Relaxed structures: PoI4

In PoI4, one Po atom in 8 was replaced by Ti or Sb. All runs used one cell of 40 atoms, in which the atoms and the lattice relaxed.

PoI4 (C2/c), relaxed in r2SCAN+D3(BJ) (our DFT code):
{"group": "C2/c", "cell": {"a": 13.703, "b": 8.578, "c": 7.425, "beta": 90.0}, "sites": [["I", "8f", 0.129, 0.38, 0.4095], ["I", "8f", 0.1293, 0.1242, 0.9197], ["Po", "4e", 0, 0.1589, 0.25]]}

PoI4 (C2/c), relaxed in rVV10 (our DFT code):
{"group": "C2/c", "cell": {"a": 13.444, "b": 8.545, "c": 7.407, "beta": 90.05}, "sites": [["I", "8f", 0.1331, 0.3903, 0.4169], ["I", "8f", 0.1341, 0.1285, 0.912], ["Po", "4e", 0, 0.1647, 0.25]]}

PoI4 (C2/c), relaxed in LDA (SIESTA):
{"group": "C2/c", "cell": {"a": 12.986, "b": 8.351, "c": 7.229, "beta": 90.13}, "sites": [["I", "8f", 0.1366, 0.3933, 0.5804], ["I", "8f", 0.1366, 0.1278, 0.0929], ["Po", "4e", 0, 0.1642, 0.75]]}

Ti substituting for Po in PoI4 (C2/c), 1 in 8, relaxed in r2SCAN+D3(BJ) (our DFT code):
{"group": "C2", "cell": {"a": 14.746, "b": 17.075, "c": 13.643, "beta": 90.12}, "sites": [["I", "4c", 0.0743, 0.197, 0.6185], ["I", "4c", 0.0773, 0.429, 0.6186], ["I", "4c", 0.0805, 0.9328, 0.1296], ["I", "4c", 0.0807, 0.4333, 0.1292], ["I", "4c", 0.0811, 0.6852, 0.6295], ["I", "4c", 0.0833, 0.1859, 0.1319], ["I", "4c", 0.0849, 0.6871, 0.1287], ["I", "4c", 0.0852, 0.9379, 0.6305], ["I", "4c", 0.1484, 0.3162, 0.3784], ["I", "4c", 0.1648, 0.5616, 0.8682], ["I", "4c", 0.1664, 0.0614, 0.8715], ["I", "4c", 0.1675, 0.8126, 0.3718], ["I", "4c", 0.1681, 0.3134, 0.8702], ["I", "4c", 0.1703, 0.5675, 0.3689], ["I", "4c", 0.1719, 0.8152, 0.8689], ["I", "4c", 0.173, 0.0657, 0.3704], ["Po", "2a", 0, 0.0436, 0], ["Po", "2a", 0, 0.5441, 0], ["Po", "2b", 0, 0.796, 0.5], ["Po", "4c", 0.2474, 0.4548, 0.4982], ["Po", "4c", 0.2494, 0.2036, 0.0014], ["Ti", "2b", 0, 0.2958, 0.5]]}

Ti substituting for Po in PoI4 (C2/c), 1 in 8, relaxed in rVV10 (our DFT code):
{"group": "C2", "cell": {"a": 14.735, "b": 17.041, "c": 13.415, "beta": 90.04}, "sites": [["I", "4c", 0.0747, 0.4297, 0.6234], ["I", "4c", 0.0768, 0.1936, 0.6209], ["I", "4c", 0.0791, 0.1874, 0.1367], ["I", "4c", 0.0812, 0.6887, 0.133], ["I", "4c", 0.0816, 0.9397, 0.6353], ["I", "4c", 0.0843, 0.9282, 0.134], ["I", "4c", 0.0845, 0.4288, 0.1333], ["I", "4c", 0.0848, 0.6808, 0.6337], ["I", "4c", 0.151, 0.3141, 0.3757], ["I", "4c", 0.1644, 0.3175, 0.8656], ["I", "4c", 0.1672, 0.5721, 0.3647], ["I", "4c", 0.168, 0.5599, 0.8627], ["I", "4c", 0.1681, 0.0704, 0.3662], ["I", "4c", 0.1691, 0.8196, 0.8639], ["I", "4c", 0.1698, 0.0603, 0.8671], ["I", "4c", 0.1708, 0.8112, 0.367], ["Po", "2a", 0, 0.0408, 0], ["Po", "2a", 0, 0.5412, 0], ["Po", "2b", 0, 0.7933, 0.5], ["Po", "4c", 0.2481, 0.4577, 0.4986], ["Po", "4c", 0.2494, 0.206, 0.0019], ["Ti", "2b", 0, 0.2934, 0.5]]}

Ti substituting for Po in PoI4 (C2/c), 1 in 8, relaxed in LDA (SIESTA):
{"group": "C2", "cell": {"a": 14.361, "b": 16.616, "c": 12.965, "beta": 90.04}, "sites": [["I", "4c", 0.072, 0.8205, 0.3745], ["I", "4c", 0.0763, 0.062, 0.8617], ["I", "4c", 0.0772, 0.0565, 0.3782], ["I", "4c", 0.0786, 0.561, 0.8645], ["I", "4c", 0.0796, 0.3096, 0.3622], ["I", "4c", 0.0855, 0.3235, 0.8621], ["I", "4c", 0.0863, 0.5707, 0.3631], ["I", "4c", 0.0865, 0.8235, 0.8642], ["I", "4c", 0.1528, 0.9366, 0.6258], ["I", "4c", 0.1625, 0.931, 0.1382], ["I", "4c", 0.1652, 0.6765, 0.6384], ["I", "4c", 0.1663, 0.1775, 0.6362], ["I", "4c", 0.1674, 0.4284, 0.1377], ["I", "4c", 0.1704, 0.6905, 0.1398], ["I", "4c", 0.1724, 0.1907, 0.1348], ["I", "4c", 0.1734, 0.4395, 0.6355], ["Po", "2a", 0, 0.2092, 0], ["Po", "2a", 0, 0.7088, 0], ["Po", "2b", 0, 0.4562, 0.5], ["Po", "4c", 0.2479, 0.7928, 0.5013], ["Po", "4c", 0.2495, 0.0445, 0.9985], ["Ti", "2b", 0, 0.9549, 0.5]]}

Sb substituting for Po in PoI4 (C2/c), 1 in 8, relaxed in r2SCAN+D3(BJ) (our DFT code):
{"group": "C2", "cell": {"a": 14.792, "b": 17.119, "c": 13.675, "beta": 90.12}, "sites": [["I", "4c", 0.0785, 0.0624, 0.3734], ["I", "4c", 0.0798, 0.5655, 0.371], ["I", "4c", 0.0799, 0.8147, 0.8707], ["I", "4c", 0.0802, 0.316, 0.8717], ["I", "4c", 0.0824, 0.8136, 0.3713], ["I", "4c", 0.0837, 0.0633, 0.8697], ["I", "4c", 0.0844, 0.5619, 0.8713], ["I", "4c", 0.085, 0.3131, 0.3703], ["I", "4c", 0.1608, 0.9369, 0.6291], ["I", "4c", 0.1656, 0.6873, 0.1301], ["I", "4c", 0.1657, 0.1867, 0.1299], ["I", "4c", 0.1664, 0.4379, 0.6291], ["I", "4c", 0.1697, 0.9345, 0.1282], ["I", "4c", 0.1699, 0.6843, 0.6291], ["I", "4c", 0.171, 0.1857, 0.629], ["I", "4c", 0.1726, 0.4347, 0.132], ["Po", "2a", 0, 0.2047, 0], ["Po", "2a", 0, 0.7041, 0], ["Po", "2b", 0, 0.4543, 0.5], ["Po", "4c", 0.2479, 0.7964, 0.4999], ["Po", "4c", 0.2492, 0.0455, 0.9993], ["Sb", "2b", 0, 0.9559, 0.5]]}

Sb substituting for Po in PoI4 (C2/c), 1 in 8, relaxed in rVV10 (our DFT code):
{"group": "C2", "cell": {"a": 14.8, "b": 17.16, "c": 13.34, "beta": 90.37}, "sites": [["I", "4c", 0.0796, 0.0614, 0.864], ["I", "4c", 0.0801, 0.5613, 0.8645], ["I", "4c", 0.0807, 0.8103, 0.3632], ["I", "4c", 0.0811, 0.3118, 0.3646], ["I", "4c", 0.0826, 0.0698, 0.3698], ["I", "4c", 0.0841, 0.8197, 0.8664], ["I", "4c", 0.0842, 0.5685, 0.3673], ["I", "4c", 0.0849, 0.3194, 0.8669], ["I", "4c", 0.1646, 0.6804, 0.6332], ["I", "4c", 0.1647, 0.9311, 0.1345], ["I", "4c", 0.1654, 0.1807, 0.63], ["I", "4c", 0.1657, 0.43, 0.1319], ["I", "4c", 0.1682, 0.938, 0.6356], ["I", "4c", 0.1702, 0.6878, 0.135], ["I", "4c", 0.1703, 0.1892, 0.1344], ["I", "4c", 0.1705, 0.4388, 0.635], ["Po", "2a", 0, 0.2061, 0], ["Po", "2a", 0, 0.7068, 0], ["Po", "2b", 0, 0.4547, 0.5], ["Po", "4c", 0.2456, 0.7951, 0.5001], ["Po", "4c", 0.2495, 0.0435, 0.0004], ["Sb", "2b", 0, 0.959, 0.5]]}

Sb substituting for Po in PoI4 (C2/c), 1 in 8, relaxed in LDA (SIESTA):
{"group": "C2", "cell": {"a": 14.425, "b": 16.741, "c": 12.855, "beta": 90.5}, "sites": [["I", "4c", 0.0766, 0.0605, 0.8608], ["I", "4c", 0.0773, 0.81, 0.36], ["I", "4c", 0.0776, 0.5613, 0.8615], ["I", "4c", 0.079, 0.3107, 0.3624], ["I", "4c", 0.0843, 0.0711, 0.3681], ["I", "4c", 0.0865, 0.8224, 0.864], ["I", "4c", 0.0867, 0.3211, 0.8636], ["I", "4c", 0.0868, 0.5698, 0.3647], ["I", "4c", 0.1622, 0.9298, 0.1374], ["I", "4c", 0.1623, 0.6785, 0.6358], ["I", "4c", 0.1625, 0.4281, 0.1329], ["I", "4c", 0.1635, 0.1784, 0.6324], ["I", "4c", 0.1709, 0.9389, 0.6373], ["I", "4c", 0.1726, 0.6882, 0.1386], ["I", "4c", 0.1731, 0.4393, 0.6381], ["I", "4c", 0.1734, 0.1905, 0.1362], ["Po", "2a", 0, 0.2057, 0], ["Po", "2a", 0, 0.7068, 0], ["Po", "2b", 0, 0.4541, 0.5], ["Po", "4c", 0.2456, 0.7955, 0.4998], ["Po", "4c", 0.2494, 0.0442, 0.0001], ["Sb", "2b", 0, 0.9569, 0.5]]}
